Relaxed crystal structures

BaTeO3 (P21/m), relaxed in PBE:
{"group": "P2_1/m", "cell": {"a": 4.636, "b": 6.055, "c": 7.235, "beta": 106.86}, "sites": [["Ba", "2e", 0.16, 0.25, 0.3145], ["Te", "2e", 0.43, 0.25, 0.8515], ["O", "2e", 0.8536, 0.25, 0.8982], ["O", "4f", 0.3257, 0.0135, 0.6727]]}

Ge(TeO3)2 (P21/c), relaxed in PBE:
{"group": "P2_1/n", "cell": {"a": 5.323, "b": 7.149, "c": 7.531, "beta": 88.82}, "sites": [["Ge", "2a", 0, 0, 0], ["Te", "4e", 0.4816, 0.1591, 0.2143], ["O", "4e", 0.1877, 0.212, 0.0837], ["O", "4e", 0.702, 0.1513, 1.0077], ["O", "4e", 0.5524, 0.4168, 0.2606]]}

Ba2CaTeO6 (Fm-3m), relaxed in PBE:
{"group": "Fm-3m", "cell": {"a": 8.488}, "sites": [["Ba", "8c", 0.25, 0.25, 0.25], ["Ca", "4b", 0.5, 0.5, 0.5], ["Te", "4a", 0, 0, 0], ["O", "24e", 0.2304, 0, 0]]}

Hf(TeO3)2 (P21/c), relaxed in PBE:
{"group": "P2_1/n", "cell": {"a": 5.721, "b": 8.041, "c": 8.47, "beta": 89.43}, "sites": [["Hf", "2a", 0, 0, 0], ["Te", "4e", 0.4924, 0.1463, 0.2284], ["O", "4e", 0.2196, 0.1734, 0.1094], ["O", "4e", 0.7116, 0.1461, 0.0607], ["O", "4e", 0.5293, 0.3703, 0.2877]]}

Hf(TeO3)2 (P-3), relaxed in PBE:
{"group": "P-3", "cell": {"a": 5.612, "c": 7.174}, "sites": [["Hf", "1a", 0, 0, 0], ["Te", "2d", "1/3", "2/3", 0.2831], ["O", "6g", 0.2512, 0.3344, 0.1691]]}

Sn(TeO3)2 (P-3), relaxed in PBE:
{"group": "P-3", "cell": {"a": 5.349, "c": 7.357}, "sites": [["Sn", "1a", 0, 0, 0], ["Te", "2d", "1/3", "2/3", 0.2733], ["O", "6g", 0.2941, 0.3284, 0.1677]]}

Hf(TeO3)2 (P21/c), relaxed in PBE:
{"group": "P2_1/n", "cell": {"a": 5.721, "b": 6.739, "c": 8.942, "beta": 90.67}, "sites": [["Hf", "2a", 0, 0, 0], ["Te", "4e", 0.5073, 0.0163, 0.2604], ["O", "4e", 0.221, 0.0993, 0.1737], ["O", "4e", 0.7125, 0.116, 0.1134], ["O", "4e", 0.5432, 0.2261, 0.3985]]}

MgMoTeO6 (P21212), relaxed in PBE:
{"group": "P2_12_12", "cell": {"a": 5.064, "b": 5.367, "c": 9.457}, "sites": [["Mg", "2a", 0, 0, 0.0329], ["Te", "2b", 0, 0.5, 0.2309], ["Mo", "2b", 0, 0.5, 0.701], ["O", "4c", 0.221, 0.3309, 0.0983], ["O", "4c", 0.7641, 0.1716, 0.2002], ["O", "4c", 0.6519, 0.7868, 0.4072]]}

MgWTeO6 (P21212), relaxed in PBE:
{"group": "P2_12_12", "cell": {"a": 5.083, "b": 5.361, "c": 9.315}, "sites": [["Mg", "2a", 0, 0, 0.0319], ["Te", "2b", 0, 0.5, 0.236], ["W", "2b", 0, 0.5, 0.6993], ["O", "4c", 0.2211, 0.3302, 0.1009], ["O", "4c", 0.7642, 0.1726, 0.2013], ["O", "4c", 0.6541, 0.7857, 0.4123]]}

Sn(TeO3)2 (P21/c), relaxed in PBE:
{"group": "P2_1/n", "cell": {"a": 5.596, "b": 7.594, "c": 8.054, "beta": 88.9}, "sites": [["Sn", "2a", 0, 0, 0], ["Te", "4e", 0.4858, 0.1619, 0.2108], ["O", "4e", 0.2025, 0.2078, 0.0933], ["O", "4e", 0.6945, 0.1555, 0.0205], ["O", "4e", 0.5492, 0.4016, 0.261]]}

Si(TeO3)2 (P21/c), relaxed in PBE:
{"group": "P2_1/n", "cell": {"a": 5.168, "b": 6.977, "c": 7.291, "beta": 88.99}, "sites": [["Si", "2a", 0, 0, 0], ["Te", "4e", 0.4823, 0.1531, 0.2217], ["O", "4e", 0.1816, 0.2044, 0.0831], ["O", "4e", 0.7118, 0.1464, 1.0095], ["O", "4e", 0.5503, 0.4186, 0.2679]]}
